Relaxed structures from a DFT study of these cases:
- bulk wurtzite Al0.67Sc0.33N; ordered alloy with zigzag chains of the rarer cation, stress-free
- bulk cubic perovskite SrNbO3; stress-free
- a shorted capacitor of wurtzite Al0.67Sc0.33N (0001) between SrO-ended SrNbO3(001) electrodes; 8 cation planes thick, ordered alloy with zigzag chains of the rarer cation, cubic perovskite SrNbO3 strained to fit the film, abrupt single-domain model

They can include metastable forms, forms that only their symmetry keeps from distorting, and reference structures, such as a clean host or a free molecule. Many lattices were held, and may come from another functional. Learned potentials proposed many of the starting structures, and made any amorphous part.

An electrode's bulk crystal (SrNbO3), relaxed in r2SCAN+rVV10 with the lattice free:
{"group": "Pm-3m", "cell": {"a": 4.026}, "sites": [["Nb", "1b", 0.5, 0.5, 0.5], ["O", "3c", 0, 0.5, 0.5], ["Sr", "1a", 0, 0, 0]]}

A periodic stack of film and electrode (48 Al, 72 N, 15 Nb, 50 O, 24 Sc and 20 Sr atoms), relaxed in r2SCAN+rVV10 with its third lattice vector free:
229
Lattice="5.6364 0 0 -2.8182 14.7152 0 -1.1734 4.4689 34.1153" pbc="T T T"
Al -0.074 12.982 0.045
Sc 2.621 4.926 0.058
Al -0.052 6.588 0.061
N 2.981 1.842 1.82
N 0.169 3.063 1.844
N 0.093 6.685 1.949
N 2.937 7.971 1.868
N 2.926 11.631 1.871
N 0.079 12.911 1.925
N -0.138 9.81 2.108
Sc 1.977 9.796 2.121
Sc -0.847 4.858 2.208
N 2.65 4.902 2.246
N 2.653 14.706 2.154
Sc -0.852 14.752 2.154
Al 4.712 1.694 2.439
Al -0.949 8.132 2.437
Al -0.958 11.479 2.449
Al 1.894 3.185 2.472
Al 1.862 6.61 2.484
Al 1.855 13.015 2.452
N 4.615 1.793 4.329
N -1.025 8.027 4.342
N -1.024 11.586 4.34
N 1.795 12.917 4.342
N 1.797 3.086 4.35
N 1.795 6.706 4.372
N -0.779 4.89 4.592
N 2.041 9.81 4.581
N -0.779 14.714 4.586
Sc 2.764 4.899 4.659
Sc -0.035 9.808 4.669
Sc 2.77 14.708 4.665
Al 2.851 1.67 4.891
Al 0.028 3.211 4.889
Al 0.013 6.584 4.867
Al 2.844 8.142 4.882
Al 2.842 11.482 4.87
Al 0.018 13.027 4.86
N 2.93 1.787 6.784
N 0.111 3.105 6.779
N 0.092 6.684 6.774
N 2.917 8.027 6.783
N 2.925 11.597 6.769
N 0.103 12.914 6.767
N 2.682 4.897 7.017
N -0.133 9.81 7.017
N 2.678 14.708 7.016
Sc -0.865 4.892 7.108
Sc 1.955 9.817 7.117
Sc -0.856 14.706 7.102
Al 4.698 1.682 7.315
Al 1.879 3.217 7.312
Al 1.873 6.581 7.284
Al -0.942 8.129 7.293
Al -0.946 11.488 7.304
Al 1.872 13.019 7.301
N 4.619 1.798 9.216
N 1.796 3.112 9.218
N 1.793 6.686 9.182
N -1.022 8.02 9.188
N -1.028 11.594 9.213
N 1.794 12.901 9.207
N -0.763 14.709 9.413
N -0.78 4.887 9.472
Sc 2.757 4.905 9.545
Sc -0.063 9.804 9.547
N 2.037 9.816 9.473
Sc -2.867 14.705 9.496
Al 2.844 1.675 9.728
Al 0.022 6.584 9.699
Al 2.839 8.119 9.697
Al 0.023 13.028 9.728
Al 0.034 3.211 9.764
Al 2.848 11.493 9.763
N 2.913 1.779 11.638
N 0.092 6.703 11.584
N 2.909 7.997 11.582
N 0.092 12.922 11.636
N 0.118 3.09 11.708
N 2.934 11.611 11.707
N 2.678 14.706 11.687
Sc -0.843 4.918 11.938
N 2.654 4.913 11.918
N -0.165 9.788 11.916
Sc 1.974 9.782 11.937
Sc -0.913 14.709 11.952
Al 4.697 1.61 12.112
Al 1.832 6.624 12.139
Al -0.986 8.077 12.135
Al 1.875 13.09 12.113
Al 1.9 3.206 12.191
Al -0.92 11.495 12.191
N 1.741 6.796 14.043
N -1.077 7.904 14.04
N 1.81 13.025 14.003
N 1.815 16.39 14.004
N 1.862 3.087 14.183
Sc 2.773 5.035 14.222
Sc -0.046 9.665 14.221
N -0.959 11.613 14.18
N -0.821 14.709 14.233
N -0.714 4.891 14.287
N 2.103 9.806 14.286
Al -0.013 3.149 14.429
Al 2.8 11.549 14.424
Al 0.081 13.145 14.587
Al 0.086 16.272 14.588
Al 0.04 6.603 14.681
Al 2.86 8.098 14.682
Sc -2.852 14.706 14.667
Al 1.892 3.266 16.193
Al -0.933 11.434 16.188
N 0.104 3.034 16.362
N 2.917 11.665 16.354
Sc -0.921 4.815 16.482
N 2.652 4.891 16.458
N -0.17 9.81 16.458
Sc 1.895 9.884 16.486
N 0.097 12.916 16.543
N 0.104 16.5 16.546
N 0.046 6.669 16.663
N 2.865 8.029 16.666
N 2.588 14.706 16.914
Sc -0.883 14.709 17.131
Al 1.89 6.437 17.167
Al -0.927 8.261 17.168
Al 1.876 12.927 17.187
Al 1.882 16.486 17.196
O 1.973 6.25 18.947
O -0.83 8.438 18.948
O 1.861 12.345 18.887
O 1.873 17.054 18.902
O -0.709 14.719 19.082
Sr 2.152 2.736 19.404
Sr -0.662 11.934 19.394
Sr -0.686 6.035 19.527
Sr 2.124 8.645 19.534
Sr 2.092 14.702 19.688
O 3.495 4.392 20.838
O 0.688 4.355 20.853
O -2.13 10.319 20.855
O 0.676 10.29 20.86
Nb -0.741 2.927 21.086
Nb 2.081 5.822 21.081
Nb -0.743 8.854 21.084
Nb 2.084 11.759 21.062
O 3.482 7.345 21.242
O -2.127 13.205 21.157
Nb -0.74 14.691 21.242
O -2.133 16.183 21.211
O 0.664 7.329 21.252
O 0.657 13.211 21.255
O 0.653 16.186 21.29
O -0.742 9.07 23.05
O -0.723 3.16 23.072
O 2.099 5.583 23.052
O 2.121 11.608 23.057
Sr -0.749 5.864 23.186
Sr 2.068 8.835 23.205
Sr -0.745 11.793 23.212
O -0.784 14.632 23.176
Sr -0.756 17.607 23.196
Sr 2.067 14.694 23.301
O 0.654 7.326 24.816
O 3.487 7.348 24.848
O 0.657 16.201 24.95
O -2.151 16.187 24.972
Nb 2.078 5.866 25.051
Nb -0.744 8.822 25.051
O 0.671 10.27 25.134
Nb 2.08 11.743 25.092
O -2.15 13.232 25.133
O 0.666 13.233 25.069
Nb -0.748 14.716 25.143
Nb -3.561 17.657 25.104
O 0.673 4.404 25.228
O 3.493 4.421 25.243
O -2.147 10.274 25.172
O 2.055 6.245 27.009
Sr -0.708 5.924 27.122
O -0.725 8.589 27.051
O 2.029 11.807 27.053
O -0.728 14.919 27.137
O -3.566 17.316 27.081
Sr -0.73 17.547 27.132
Sr 2.11 8.836 27.197
Sr -0.706 11.781 27.177
Sr 2.108 14.679 27.244
O 0.705 4.382 28.632
O 3.477 4.372 28.66
O -2.125 10.302 28.86
O 0.677 10.277 28.938
O -2.109 13.233 28.919
O 0.682 13.278 28.854
Nb 2.125 5.793 29.019
Nb 2.115 11.745 29.097
Nb -3.529 17.662 29.141
O 3.549 7.255 29.155
O 0.721 7.356 29.182
Nb -0.689 8.811 29.161
Nb -0.699 14.671 29.264
O -2.121 16.187 29.283
O 0.694 16.189 29.331
O 1.965 5.556 30.856
O 1.933 11.991 30.897
O -3.487 18.254 30.877
O -0.912 8.955 30.975
O -0.723 14.347 31.095
Sr -0.479 6.015 31.305
Sr -0.619 11.645 31.325
Sr -0.752 17.669 31.28
Sr 2.161 14.469 31.448
Sr 2.383 8.143 31.459
N 3.495 6.255 33.339
N 0.66 7.606 33.347
N -2.251 16.056 33.377
N 0.542 11.11 33.535
N -2.16 12.525 33.453
N 0.504 17.405 33.501
Sc -1.187 14.304 33.868
N 0.911 14.266 33.905
N 0.777 4.475 33.963
Al 1.695 6.162 34.013
N -2.101 9.348 34.018
Sc 1.493 19.137 34.037
Al -1.127 7.682 34.05
Al 1.684 12.523 34.057
Al 1.639 16.026 34.081
